Relaxed structures: P63/mmc Dy(0001) on Fm-3m SrF2(111)

4 cells of Dy(0001) on 3 of SrF2(111), with [2-1-10] along [1-21]; the film is strained by −2.3% and −2.3% in the plane and +1.9% along its normal. The learned potential PET-MAD placed the film on the substrate, for up to three pairs of terminations. DFT then relaxed up to 6 Å on each side of the interface, with the rest of the substrate held and the rest of the film rigid, and the same atoms of each slab alone.

The interface (Dy20F36Sr18), relaxed in r2SCAN+rVV10:
74
Lattice="0 7.0715 0 -6.1241 -3.5358 0 0 0 46.08" pbc="T T F"
F -6.12 -3.534 6.853
F -4.078 0.002 6.853
F -2.037 3.538 6.853
Sr -6.122 1.178 7.668
Sr -2.039 1.178 7.668
Sr -4.081 4.714 7.668
F -6.12 -1.179 8.507
F -4.079 2.357 8.507
F -2.038 5.893 8.507
F -4.081 -2.356 10.145
F -6.123 1.18 10.145
F -2.04 1.18 10.145
Sr -2.043 -1.178 10.984
Sr -4.085 2.357 10.984
Sr -0.002 2.357 10.984
F -4.083 0 11.821
F 0 0 11.821
F -2.041 3.536 11.821
F -2.041 -1.179 13.488
F -4.083 2.357 13.488
F 0 2.357 13.488
Sr -4.083 0 14.321
Sr 0 0 14.321
Sr -2.041 3.536 14.321
F -4.083 -2.357 15.154
F -2.041 1.179 15.154
F 0 4.714 15.154
F -4.083 0 16.821
F 0 0 16.821
F -2.041 3.536 16.821
Sr -4.083 -2.357 17.655
Sr -2.041 1.179 17.655
Sr 0 4.714 17.655
F -2.041 -1.179 18.488
F -4.083 2.357 18.488
F 0 2.357 18.488
F -4.083 -2.357 20.155
F -2.041 1.179 20.155
F 0 4.714 20.155
Sr -4.054 2.37 20.984
Sr -0.025 2.375 20.984
Sr -2.044 5.862 20.985
F -4.083 0 21.796
F 0 0 21.791
F -2.041 3.536 21.831
F -4.006 2.396 23.49
F -0.071 2.405 23.49
F -2.045 5.808 23.49
Sr -6.123 -3.535 24.214
Sr -4.083 0.001 24.244
Sr -2.04 3.536 24.559
F -4.306 -2.256 25.223
F -2.017 0.932 25.223
F -5.921 1.327 25.228
Dy -4.762 -1.899 27.471
Dy -2.092 0.365 27.471
Dy -5.374 1.548 27.476
Dy -2.034 3.545 28.34
Dy -6.116 3.532 30.354
Dy -3.034 -1.687 30.685
Dy -6.058 -0.058 30.681
Dy -3.132 1.75 30.688
Dy -5.095 -1.764 33.4
Dy -2.033 0.004 33.4
Dy -5.095 1.771 33.4
Dy -2.033 3.539 33.4
Dy -6.112 0.003 36.317
Dy -3.049 1.771 36.317
Dy -6.112 3.539 36.317
Dy -3.049 5.307 36.317
Dy -5.092 -1.777 39.113
Dy -2.03 -0.009 39.113
Dy -5.092 1.758 39.113
Dy -2.03 3.526 39.113

The strained slab of P63/mmc Dy(0001) alone (Dy20), relaxed in r2SCAN+rVV10:
20
Lattice="0 7.0715 0 -6.1241 -3.5358 0 0 0 25.6" pbc="T T F"
Dy -5.103 -1.781 7.208
Dy -2.041 -0.013 7.212
Dy -5.103 1.755 7.207
Dy -2.041 3.523 7.207
Dy -6.117 0.001 9.966
Dy -3.055 1.769 9.968
Dy -6.117 3.537 9.968
Dy -3.055 5.305 9.968
Dy -5.095 -1.762 12.804
Dy -2.033 0.006 12.804
Dy -5.095 1.774 12.804
Dy -2.033 3.542 12.804
Dy -6.112 0.006 15.72
Dy -3.05 1.774 15.72
Dy -6.112 3.542 15.72
Dy -3.05 5.309 15.72
Dy -5.092 -1.774 18.517
Dy -2.03 -0.007 18.517
Dy -5.092 1.761 18.517
Dy -2.03 3.529 18.517
